Relaxed structures: amorphous SiO2/HfO2 with an oxide layer of 75% Sc and 25% W

Each slab has the added oxide between SiO2 below and HfO2 above. Learned potentials melted, quenched and relaxed it. DFT then relaxed only its middle, for up to 12 steps.

A slab (Hf24O111Sc6Si24W2), relaxed in r2SCAN:
167
Lattice="10.5 0 0 0 10.5 0 0 0 29" pbc="T T F"
O 7.487 4.775 5.141
O 4.785 4.361 5.25
O 6.222 2.207 5.413
O 2.153 3.563 5.61
O 9.976 4.324 5.575
O 9.567 6.902 5.606
Si 6.265 3.812 5.699
O 1.538 8.068 5.826
O 0.274 1.742 5.9
Si 8.825 5.439 5.904
O 9.984 9.557 5.995
O 6.051 10.086 5.973
O 8.296 1.01 6.067
Si 0.625 3.317 6.144
Si 3.409 4.463 6.133
O 2.889 5.972 6.155
O 4.306 8.141 6.23
Si 10.488 8.053 6.344
Si 6.728 1.001 6.397
Si 9.77 0.587 6.488
Si 2.859 7.511 6.595
Si 5.507 8.925 6.976
O 6.395 3.799 7.32
O 8.242 5.737 7.391
O 6.797 7.999 7.414
O 0.604 3.731 7.699
O 3.838 4.085 7.667
O 6.477 1.127 8.025
O 0.049 7.833 7.996
O 9.853 0.628 8.095
Si 7.15 6.618 8.208
O 2.609 7.785 8.179
Si 5.287 4.387 8.329
O 4.895 9.647 8.295
O 5.663 5.964 8.396
Si 1.276 8.172 8.95
Si 5.66 0.302 9.188
O 1.347 1.85 9.307
Si 0.904 3.402 9.259
O 1.308 9.728 9.321
Si 0.366 0.55 9.371
O 5.436 3.615 9.702
O 7.742 6.615 9.765
O 2.114 4.29 9.941
O 6.937 10.098 9.968
O 1.181 7.143 10.188
O 4.747 0.955 10.339
O 10.139 3.676 10.29
O 10.12 0.559 10.765
O 3.56 7.973 11.12
Si 7.023 6.542 11.222
O 6.144 7.91 11.215
Si 5.471 3.816 11.278
Si 6.943 9.384 11.384
Si 2.445 4.288 11.527
O 6.102 5.275 11.531
Si 2.132 7.278 11.457
O 3.928 3.715 11.822
Si 10.186 3.652 11.936
O 6.249 2.663 12.067
O 8.31 9.427 12.141
O 2.424 5.815 12.15
O 1.297 3.426 12.292
Si 4.52 8.565 12.335
O 5.653 9.829 12.325
Sc 4.68 1.18 12.422
O 1.288 8.216 12.469
Sc 9.631 0.326 12.576
O 9.319 2.468 12.622
O 9.736 5.065 12.606
O 7.894 6.733 12.59
O 3.402 9.74 12.913
O 4.67 7.434 13.439
Si 1.969 9.238 13.521
O 0.993 0.039 13.666
O 3.408 1.857 13.824
Sc 7.503 2.667 13.783
W 8.771 5.983 14.062
O 6.003 1.272 14.232
O 8.437 0.673 14.281
Sc 3.504 6.309 14.571
O 6.111 3.877 14.664
O 9.964 7.041 14.71
O 8.793 4.314 14.816
O 2.237 8.389 14.847
Hf 1.707 1.565 14.941
O 0.932 3.399 15.343
O 3.423 4.217 15.272
O 6.745 9.172 15.265
Sc 4.698 2.507 15.417
O 7.389 6.335 15.413
W 7.19 0.367 15.597
O 1.668 5.942 15.583
O 7.797 2.405 15.967
Si 2.013 4.434 16.03
O 4.471 6.702 16.137
O 0.211 1.085 16.223
O 3.064 1.346 16.331
Hf 7.036 4.394 16.389
Hf 1.133 7.736 16.514
Hf 6.038 7.656 16.544
O 5.693 0.903 16.619
Sc 9.728 2.84 16.55
O 10.242 8.969 16.924
O 8.049 0.022 17.255
O 5.509 3.657 17.379
O 2.558 8.729 17.464
O 1.903 4.242 17.61
O 8.677 4.322 17.587
O 5.18 9.157 17.76
Hf 3.492 0.084 17.868
Hf 10.265 0.089 18.096
O 6.267 6.833 18.28
O 9.704 2.033 18.439
O 1.026 6.869 18.413
O 1.693 0.296 18.553
Hf 6.504 0.372 18.628
O 4.681 1.335 18.963
Hf 1.896 5.231 19.337
O 7.193 2.023 19.353
Hf 5.333 3.26 19.407
Hf 8.761 3.498 19.474
Hf 5.092 7.924 19.538
Hf 1.802 8.534 19.455
O 3.291 6.901 19.614
O 0.011 9.46 19.82
O 3.614 4.241 19.875
O 6.955 4.413 19.926
O 0.06 4.476 19.913
O 6.697 9.424 19.898
O 3.614 9.468 19.858
O 1.771 3.019 21.573
O 5.274 3.016 21.571
O 8.769 3.018 21.57
O 1.776 8.269 21.577
O 5.269 8.268 21.571
O 8.771 8.267 21.574
O 1.771 0.297 21.769
O 5.269 0.296 21.77
O 8.771 0.294 21.767
O 1.772 5.547 21.767
O 5.272 5.545 21.765
O 8.772 5.546 21.768
Hf 0.021 4.434 22.055
Hf 3.521 4.433 22.054
Hf 7.021 4.433 22.054
Hf 0.021 9.684 22.058
Hf 3.52 9.682 22.059
Hf 7.019 9.683 22.055
Hf 1.771 1.77 23.158
Hf 5.271 1.77 23.158
Hf 8.77 1.771 23.155
Hf 1.773 7.018 23.16
Hf 5.272 7.019 23.156
Hf 8.772 7.019 23.159
O 0.018 3.066 23.529
O 3.522 3.065 23.529
O 7.021 3.067 23.532
O 0.02 8.315 23.533
O 3.524 8.314 23.535
O 7.019 8.316 23.53
O 0.02 0.625 23.582
O 3.519 0.623 23.584
O 7.021 0.624 23.58
O 0.022 5.874 23.582
O 3.523 5.872 23.58
O 7.022 5.874 23.58

A slab (Hf24O111Sc6Si24W2), relaxed in r2SCAN:
167
Lattice="10.5 0 0 0 10.5 0 0 0 29" pbc="T T F"
O 8.751 1.072 5.106
O 0.899 1.515 5.223
O 9.747 3.645 5.314
O 7.981 8.925 5.384
O 6.188 0.344 5.584
O 3.649 1.097 5.638
O 9.071 6.394 5.59
Si 9.928 2.061 5.694
Si 7.746 10.481 5.823
O 7.373 4.471 5.963
Si 8.949 4.845 6.095
Si 2.13 1.106 6.221
Si 8.864 7.868 6.265
O 10.311 8.581 6.344
Si 5.07 1.144 6.436
O 5.533 2.681 6.603
O 1.906 10.106 6.798
Si 6.373 3.944 7.113
O 9.815 1.931 7.323
O 8.029 0.079 7.429
O 2.064 2.247 7.355
O 5.334 5.141 7.454
Si 0.784 9.171 7.481
O 9.45 4.824 7.652
O 8.181 7.773 7.75
O 4.922 0.519 7.936
O 1.421 7.861 8.167
Si 9.256 0.728 8.262
O 7.304 3.575 8.407
O 10.433 10.126 8.493
O 3.167 4.187 8.603
Si 4.35 5.271 8.723
Si 2.384 2.801 8.818
O 3.718 6.763 8.802
Si 8.475 4.625 8.947
O 3.235 9.351 9.117
Si 2.617 7.848 9.207
Si 4.071 0.226 9.26
Si 7.648 7.63 9.252
O 7.876 6.038 9.486
O 3.279 1.603 9.576
O 6.068 8.013 9.551
O 9.199 1.462 9.704
O 1.05 2.869 9.726
O 5.229 4.944 10.079
O 9.294 4.025 10.178
O 8.451 8.706 10.188
Si 10.096 2.64 10.422
O 1.923 7.575 10.644
O 5.013 10.319 10.555
Si 5.437 8.735 10.882
O 6.714 2.961 11.192
Si 6.01 4.448 11.439
O 4.196 8.024 11.627
O 7.85 0.422 11.726
Si 8.088 9.308 11.687
Si 2.599 8.336 11.9
O 10.16 2.387 12.022
O 7.111 5.481 12.041
O 6.59 8.734 11.986
O 2.317 9.888 11.963
Si 7.009 1.739 12.239
O 2.834 2.55 12.378
Sc 3.541 0.773 12.599
O 4.882 4.239 12.579
O 9.016 8.523 12.729
O 5.565 1.373 12.892
O 2.424 5.13 12.949
Si 3.397 3.838 13.107
O 2.072 7.688 13.306
Hf 8.118 6.6 13.368
O 7.933 2.324 13.455
W 9.809 2.126 13.9
O 10.133 6.606 13.932
O 0.243 0.665 14.02
Si 2.509 6.305 14.049
O 6.632 7.432 14.318
O 4.072 6.41 14.519
O 3.643 0.659 14.588
O 0.133 3.526 14.576
Sc 0.072 8.533 14.565
O 3.64 3.55 14.714
Sc 5.157 1.892 14.838
O 8.259 5.325 14.909
O 8.875 9.6 15.066
Si 5.354 7.221 15.242
O 6.369 0.32 15.405
O 1.778 5.885 15.438
O 8.901 1.629 15.688
Hf 10.196 5.508 15.743
O 1.804 8.8 15.786
O 4.794 8.539 15.882
W 7.936 0.094 16.166
O 5.775 3.286 16.167
Sc 3.496 9.93 16.241
O 5.686 5.953 16.255
O 9.966 7.559 16.257
Hf 4.092 4.746 16.363
Sc 7.324 4.676 16.549
O 9.3 4.019 16.87
Hf 1.816 7.636 17.43
O 7.872 9.254 17.479
O 4.309 0.839 17.586
O 3.289 6.165 17.619
O 0.372 6.049 17.836
O 7.83 6.247 17.843
O 7.444 1.179 17.858
O 10.488 1.178 17.947
O 3.1 9.046 18.147
Sc 5.564 2.341 18.158
O 4.284 3.899 18.153
Hf 9.063 2.514 18.253
Hf 9.19 7.754 18.263
O 7.109 3.687 18.448
O 0.511 8.727 18.52
Hf 3.966 10.374 19.409
Hf 0.229 0 19.514
Hf 3.642 5.332 19.515
O 2.09 4.019 19.603
O 9.361 3.958 19.625
Hf 0.515 5.114 19.644
Hf 7.513 5.279 19.587
O 5.648 9.273 19.593
Hf 7.286 10.31 19.559
O 8.934 9.194 19.743
O 5.615 5.966 19.94
O 2.103 0.683 19.958
O 9.022 1.268 20.035
O 5.586 1.359 19.951
O 9.161 6.543 20.016
O 2.078 6.594 20.005
O 7.352 0.049 21.668
O 0.347 0.056 21.669
O 3.848 0.051 21.667
O 0.354 5.306 21.674
O 3.846 5.299 21.672
O 7.348 5.3 21.67
O 0.35 2.583 21.86
O 3.849 2.576 21.864
O 7.351 2.576 21.863
O 0.351 7.832 21.863
O 3.849 7.825 21.866
O 7.351 7.826 21.864
Hf 2.097 1.465 22.15
Hf 5.599 1.463 22.151
Hf 9.101 1.464 22.153
Hf 2.099 6.713 22.158
Hf 5.599 6.712 22.155
Hf 9.102 6.715 22.154
Hf 0.351 4.049 23.255
Hf 3.849 4.048 23.255
Hf 7.35 4.048 23.253
Hf 0.351 9.302 23.253
Hf 3.851 9.299 23.252
Hf 7.352 9.299 23.253
O 2.098 0.094 23.622
O 5.599 0.092 23.624
O 9.098 0.092 23.628
O 2.1 5.343 23.634
O 5.598 5.341 23.628
O 9.097 5.341 23.625
O 2.098 2.9 23.679
O 5.6 2.9 23.678
O 9.102 2.9 23.681
O 2.1 8.153 23.682
O 5.601 8.151 23.678
O 9.101 8.15 23.681

A slab (Hf24O111Sc6Si24W2), relaxed in r2SCAN:
167
Lattice="10.5 0 0 0 10.5 0 0 0 30" pbc="T T F"
O 8.5 3.417 5.24
O 6.526 1.433 5.758
Si 7.221 2.867 6.16
O 3.839 0.305 6.328
O 5.876 3.805 6.372
Si 9.366 3.855 6.63
Si 5.399 0.698 6.725
O 0.466 3.497 6.849
O 9.153 5.465 6.782
O 6.089 9.77 6.992
O 1.533 9.385 7.179
Si 2.679 0.043 7.476
O 8.234 2.994 7.512
O 3.312 3.668 7.473
O 7.688 7.738 7.57
O 1.906 1.447 7.708
Si 4.943 3.433 7.683
Si 1.785 3.06 7.775
O 5.182 1.82 7.915
Si 8.811 6.591 7.903
O 10.291 7.312 8.095
Si 6.584 8.789 8.16
Si 1.046 8.331 8.358
O 2.461 7.602 8.801
O 5.242 8.067 8.782
O 3.459 9.999 8.822
O 5.672 4.279 8.863
O 8.081 5.749 9.1
O 7.314 9.8 9.209
O 1.367 3.552 9.271
Si 3.756 8.474 9.354
O 0.505 9.265 9.572
Si 6.84 4.942 9.789
O 7.539 3.765 10.678
Si 1.739 3.105 10.782
Si 7.792 9.801 10.757
O 6.133 5.958 10.854
O 8.747 8.465 10.861
Si 10.361 8.473 10.859
O 3.288 2.706 11.005
O 0.465 6.972 11.01
O 3.632 8.549 10.985
O 0.915 1.729 11.138
O 8.732 0.563 11.274
O 1.412 4.438 11.664
O 6.514 9.836 11.695
O 9.444 5.087 11.927
Si 0.414 5.674 11.998
O 0.36 9.441 12.026
Si 0.956 0.441 12.128
Si 8.21 4.085 12.123
O 5.469 1.649 12.158
Si 4.31 2.783 12.27
O 4.764 4.315 12.324
O 2.5 0.081 12.448
Si 5.811 5.547 12.411
Si 3.402 9.185 12.468
Si 8.802 1.144 12.805
O 8.673 2.736 12.842
Si 5.949 0.273 12.98
O 7.16 4.874 13.049
O 4.731 9.625 13.232
O 10.406 0.957 13.331
O 5.366 6.752 13.34
O 2.599 8.143 13.438
O 0.733 6.247 13.487
O 7.578 0.474 13.649
O 3.524 2.51 13.678
Si 1.858 7.028 14.319
O 5.45 0.902 14.598
O 2.946 5.893 14.881
Si 4.098 1.73 14.976
Sc 5.688 7.201 15.22
Sc 0.75 0.693 15.415
O 10.019 9.7 15.372
O 2.899 0.767 15.483
O 6.801 8.653 15.607
O 6.39 5.219 15.78
O 1.382 7.556 15.811
O 10.367 2.304 16.043
Sc 6.748 0.027 16.076
O 4.641 2.856 16.057
O 7.182 2.404 16.168
O 3.977 7.787 16.42
W 2.923 6.18 16.739
W 6.144 3.766 16.761
Sc 3.305 9.686 16.845
Sc 10.405 8.722 16.878
O 4.333 5.166 17.149
O 5.025 0.023 17.246
O 1.467 5.241 17.191
O 1.293 10.142 17.198
O 8.31 0.427 17.311
Hf 9.043 2.393 17.355
O 7.943 4.191 17.62
O 5.746 3.683 18.621
O 2.913 6.673 18.708
O 9.947 1.38 18.947
O 10.006 6.57 18.851
O 9.912 9.233 18.932
O 3.161 9.285 18.898
O 3.068 1.273 19.033
O 10.059 3.948 18.968
O 6.573 1.303 19.101
O 6.505 6.256 19.074
O 6.578 9.229 19.142
Sc 1.303 0.168 19.262
Hf 4.846 0.151 19.336
O 2.926 4.142 19.267
Hf 1.189 5.292 19.314
Hf 8.386 5.401 19.253
Hf 8.231 0.064 19.388
Hf 4.626 5.343 19.363
Hf 10.029 7.98 20.526
Hf 2.977 8.07 20.507
Hf 2.982 2.616 20.564
Hf 6.477 2.684 20.572
Hf 10.031 2.67 20.601
Hf 6.508 7.854 20.556
O 1.292 6.827 20.676
O 4.638 6.862 20.704
O 1.229 1.589 20.776
O 8.142 4.133 20.835
O 8.314 6.847 20.752
O 4.777 1.599 20.861
O 8.276 1.579 20.86
O 1.276 9.36 20.923
O 1.117 4.131 21.032
O 4.884 4.156 20.996
O 8.332 9.33 21.041
O 4.722 9.365 20.997
O 3 2.97 22.669
O 6.497 2.974 22.672
O 10.003 2.977 22.668
O 3.002 8.222 22.66
O 6.502 8.225 22.665
O 10.001 8.227 22.669
O 3.003 0.248 22.863
O 6.504 0.253 22.858
O 10.003 0.253 22.855
O 3.001 5.496 22.856
O 6.503 5.5 22.859
O 10 5.504 22.866
Hf 1.252 9.636 23.147
Hf 4.753 9.635 23.147
Hf 8.253 9.636 23.147
Hf 1.248 4.385 23.151
Hf 4.751 4.381 23.15
Hf 8.252 4.388 23.153
Hf 10.003 1.72 24.249
Hf 3.003 6.969 24.244
Hf 6.503 6.972 24.248
Hf 3.002 1.719 24.253
Hf 6.503 1.718 24.253
Hf 10.002 6.974 24.253
O 1.248 3.012 24.625
O 4.748 3.014 24.629
O 8.254 3.012 24.623
O 1.254 8.264 24.619
O 4.751 8.264 24.618
O 8.251 8.266 24.621
O 1.251 0.57 24.676
O 4.755 0.572 24.674
O 8.253 0.571 24.675
O 1.254 5.823 24.677
O 4.752 5.822 24.671
O 8.25 5.824 24.682

A slab (Hf24O111Sc6Si24W2), relaxed in r2SCAN:
167
Lattice="10.5 0 0 0 10.5 0 0 0 29" pbc="T T F"
O 1.021 2.878 5.373
O 8.848 3.365 5.353
O 9.662 0.844 5.503
O 3.728 3.622 5.538
O 8.934 8.699 5.5
O 1.872 5.429 5.56
O 8.555 5.945 5.582
O 5.6 1.878 5.841
O 6.349 4.383 5.834
Si 10.038 2.383 5.893
Si 2.183 3.877 5.968
Si 7.954 4.515 6.099
O 3.03 7.819 6.187
Si 8.817 10.15 6.235
Si 5.149 3.364 6.286
Si 9.135 7.288 6.302
O 4.617 9.996 6.355
O 7.244 10.468 6.352
Si 1.817 6.752 6.515
O 0.26 7.228 6.479
Si 5.798 0.552 6.731
Si 4.233 8.568 7.022
O 5.679 7.827 7.217
O 10.024 2.492 7.52
O 2.139 3.711 7.589
O 8.171 4.303 7.714
O 8.223 7.359 7.66
O 9.385 9.998 7.736
O 4.959 3.397 7.914
O 2.187 6.271 8.026
O 5.723 0.973 8.313
Si 6.803 7.678 8.386
Si 9.48 3.697 8.462
O 3.749 8.803 8.536
O 1.15 9.013 8.533
O 0.044 4.913 8.565
Si 1.66 4.864 8.621
Si 10.202 9.527 9.017
Si 5.266 2.314 9.094
O 6.275 6.467 9.324
O 6.859 9.017 9.346
Si 2.475 8.862 9.546
O 8.909 3.365 9.924
O 3.975 2.053 9.957
O 9.519 8.383 10.01
O 2.121 4.424 10.086
O 6.439 2.695 10.165
O 10.251 0.133 10.26
O 2.432 7.541 10.532
O 2.51 10.1 10.548
Si 7.608 3.524 10.887
Si 6.141 6.31 10.934
Si 6.843 9.12 10.958
Si 9.605 9.479 11.226
O 6.985 4.977 11.288
Sc 3.229 1.155 11.418
O 4.604 6.413 11.454
O 6.893 7.621 11.557
O 8.104 9.948 11.644
O 5.58 9.974 11.555
Si 1.795 4.107 11.651
Si 3.073 6.839 11.849
O 0.202 3.794 11.866
O 2.493 2.788 12.231
O 8.199 2.942 12.314
O 2.22 5.54 12.336
O 10.467 8.92 12.461
Si 9.693 3.189 12.977
O 2.969 7.878 13.145
Si 5.378 10.027 13.179
O 3.754 10.426 13.282
O 4.637 4.653 13.546
O 9.989 1.652 13.592
O 6.203 0.726 13.883
O 5.582 8.629 13.892
O 8.386 8.92 14.057
Si 2.95 9.187 14.086
Sc 8.252 0.675 14.205
O 9.775 4.208 14.215
W 10.132 8.76 14.317
O 1.439 9.759 14.377
O 10.442 7.197 14.97
W 4.58 4.793 15.234
Sc 0.792 1.205 15.297
O 2.084 2.805 15.483
O 9.782 10.198 15.55
O 7.749 2.035 15.573
O 3.069 5.738 15.642
O 5.858 5.998 15.631
O 3.615 9.156 15.578
Sc 0.507 4.308 15.706
O 4.743 2.976 15.755
Sc 5.658 8.146 15.788
Sc 5.915 1.317 15.964
O 6.745 9.919 16.274
O 10.28 2.551 16.375
O 1.703 0.703 17.148
Hf 2.908 2.65 17.271
O 4.248 0.862 17.419
Hf 8.52 2.703 17.358
O 1.728 4.494 17.443
O 9.645 4.727 17.355
O 6.989 7.67 17.432
O 4.386 7.832 17.527
O 1.799 7.881 17.462
O 4.215 4.465 17.613
O 9.459 7.858 17.609
Hf 2.964 9.566 17.649
Hf 8.232 9.521 17.687
O 9.218 0.781 17.818
Hf 2.934 6.18 17.807
O 6.744 1.716 17.942
O 7.176 4.288 17.864
Hf 8.218 6.11 18.007
Hf 0.37 0.884 18.978
O 1.623 2.558 18.982
Hf 0.424 4.37 19.035
Hf 0.408 7.936 19.04
Hf 5.463 0.814 19.093
Hf 5.558 4.473 19.077
Hf 5.684 7.879 19.088
O 6.785 9.653 19.125
O 1.547 9.698 19.174
O 1.531 6.146 19.301
O 9.534 2.77 19.404
O 4.22 9.597 19.435
O 4.58 2.654 19.537
O 9.518 6.098 19.545
O 4.265 6.162 19.499
O 6.788 6.181 19.457
O 9.543 9.552 19.537
O 0.202 0.892 21.165
O 5.455 0.894 21.184
O 0.203 4.387 21.169
O 5.453 4.393 21.184
O 0.203 7.892 21.167
O 5.455 7.888 21.183
O 2.927 0.891 21.372
O 8.174 0.888 21.368
O 2.928 4.387 21.374
O 8.174 4.389 21.362
O 2.929 7.892 21.373
O 8.175 7.888 21.359
Hf 9.291 2.639 21.647
Hf 9.293 6.138 21.647
Hf 9.291 9.638 21.646
Hf 4.045 2.639 21.67
Hf 4.046 6.14 21.667
Hf 4.043 9.641 21.666
Hf 1.45 0.888 22.755
Hf 6.71 0.887 22.766
Hf 1.454 4.386 22.757
Hf 6.71 4.388 22.763
Hf 1.454 7.889 22.754
Hf 6.712 7.886 22.762
O 0.16 2.638 23.122
O 5.416 2.642 23.143
O 0.161 6.139 23.121
O 5.414 6.14 23.143
O 0.158 9.644 23.12
O 5.414 9.641 23.138
O 2.602 2.636 23.191
O 7.858 2.639 23.18
O 2.601 6.139 23.183
O 7.859 6.138 23.178
O 2.6 9.639 23.187
O 7.858 9.633 23.18

A slab (Hf24O111Sc6Si24W2), relaxed in r2SCAN:
167
Lattice="10.5 0 0 0 10.5 0 0 0 29" pbc="T T F"
O 0.058 4.29 5.041
O 0.013 8.662 5.033
O 9.067 2.102 5.15
O 8.322 10.027 5.112
O 1.52 6.485 5.284
O 8.272 7.332 5.307
O 6.614 1.457 5.431
O 2.605 4.09 5.406
O 2.578 8.879 5.373
O 8.034 4.657 5.503
Si 9.26 3.594 5.71
Si 9.034 8.709 5.683
Si 8.101 0.973 5.786
Si 1.323 4.971 5.781
Si 1.286 8.006 5.762
O 4.821 10.1 5.796
O 4.25 2.17 5.89
O 4.728 7.453 5.927
O 4.949 4.838 6.229
Si 3.943 8.838 6.223
Si 5.319 1.043 6.286
Si 3.852 3.66 6.319
Si 8.076 6.075 6.31
Si 5.199 6.271 6.933
O 6.773 6.34 7.194
O 9.481 3.463 7.327
O 9.126 8.83 7.307
O 8.233 0.871 7.409
O 1.112 4.947 7.409
O 9.29 6.03 7.392
O 1.049 8.034 7.374
O 3.565 8.89 7.802
O 5.707 0.946 7.877
O 3.523 3.583 7.879
Si 10.117 4.784 8.031
Si 10.39 8.672 8.31
O 4.507 6.543 8.381
Si 7.152 0.854 8.628
O 1.491 1.993 8.656
O 0.165 10.2 8.71
Si 3.974 7.953 9.034
Si 2.717 2.968 9.144
O 7.403 9.945 9.424
Si 0.889 0.815 9.599
O 10.021 4.674 9.606
O 10.036 7.798 9.642
O 7.377 2.026 9.753
O 2.579 7.891 9.864
O 2.015 4.021 10.149
O 4.927 8.704 10.09
O 2.204 0.041 10.165
O 3.829 2.348 10.212
Si 0.688 4.69 10.723
O 0.065 1.423 10.802
Si 2.284 9.12 10.862
O 1.132 6.211 11.009
Si 7.499 9.629 11.032
Si 0.06 7.434 11.138
Si 7.146 1.88 11.363
O 6.569 0.383 11.629
O 6.704 8.346 11.623
O 8.964 9.71 11.639
Si 4.329 2.654 11.708
O 0.956 8.686 11.691
O 5.945 2.891 11.805
Si 5.07 8.622 11.797
O 4.288 7.088 11.927
O 3.478 9.393 11.942
O 10.47 4.207 12.094
O 3.873 4.188 12.214
O 9.543 6.785 12.244
O 8.366 2.122 12.401
Sc 10.017 0.654 12.519
O 3.916 1.71 12.944
W 4.452 5.712 13.033
Si 9.972 5.413 13.095
O 6.128 5.8 13.406
O 5.205 9.115 13.449
O 1.252 0.389 13.473
Hf 3.009 10.213 13.807
O 8.667 4.96 13.936
O 0.725 5.7 14.056
Sc 8.011 2.915 14.272
O 3.501 5.889 14.502
O 9.079 10.359 14.593
O 6.712 1.226 14.739
Sc 4.959 2.232 14.731
O 2.571 8.545 14.741
O 6.388 3.843 15.128
Sc 7.448 6.191 15.093
Hf 6.074 9.888 15.094
O 9.661 2.659 15.204
Hf 1.749 6.862 15.229
O 4.258 0.409 15.251
O 10.399 7.883 15.361
O 7.268 8.221 15.497
W 9.873 9.489 15.892
O 5.731 6.19 16.274
O 4.235 3.073 16.361
O 0.842 10.333 16.447
O 8.206 6.14 16.978
Hf 9.892 3.022 17.072
Hf 5.856 4.282 17.085
O 1.74 6.245 17.066
O 5.755 9.606 17.136
O 7.782 3.29 17.413
O 1.415 2.59 17.46
Hf 6.562 7.635 17.459
O 9.01 9.35 17.487
O 3.953 4.831 18.132
O 9.474 1.452 18.197
Hf 3.437 2.814 18.168
Sc 1.053 0.74 18.264
O 10.083 4.585 18.353
O 3.193 0.761 18.632
O 5.523 2.649 18.659
O 6.382 5.62 18.727
O 4.867 7.924 18.742
Hf 1.351 5.496 18.801
Hf 7.537 1.973 19.002
Hf 8.446 5.677 19.011
Hf 4.726 9.903 19.015
O 7.822 7.697 19.074
O 10.401 6.976 19.257
Hf 9.583 8.713 19.399
Sc 4.518 6.11 19.483
O 6.455 0.209 19.587
O 2.278 3.75 19.664
O 0.723 9.9 19.662
O 7.772 3.763 19.983
O 2.558 6.56 20.062
O 8.459 1.281 20.789
O 3.696 9.661 20.888
O 0.659 1.712 21.022
O 0.388 5.054 21.118
O 8.567 6.076 21.195
O 5.151 5.29 21.311
O 8.739 8.907 21.251
O 6.055 8.665 21.392
Hf 1.944 0.114 21.592
Hf 1.658 3.459 21.557
Hf 6.642 3.772 21.578
Hf 7.084 0.01 21.66
O 5.947 1.85 21.732
Hf 1.55 6.721 21.814
O 1.092 8.69 21.928
O 2.971 2.01 22.084
Hf 7.222 7.194 22.34
Hf 9.642 1.695 22.502
O 8.275 3.19 22.624
O 2.586 4.916 22.563
Hf 9.43 5.003 22.72
Hf 4.43 8.83 22.795
O 7.152 5.266 23.026
O 3.133 7.244 23.021
Hf 9.815 8.974 22.961
O 0.463 0.246 23.113
O 0.238 3.383 23.145
Hf 4.44 5.503 23.126
O 8.464 0.152 23.168
Hf 4.557 1.6 23.165
O 0.014 6.663 23.206
O 3.235 10.392 23.325
O 5.748 10.411 23.286
O 4.888 3.551 23.64
O 5.519 7.216 23.559
O 8.281 7.952 23.732
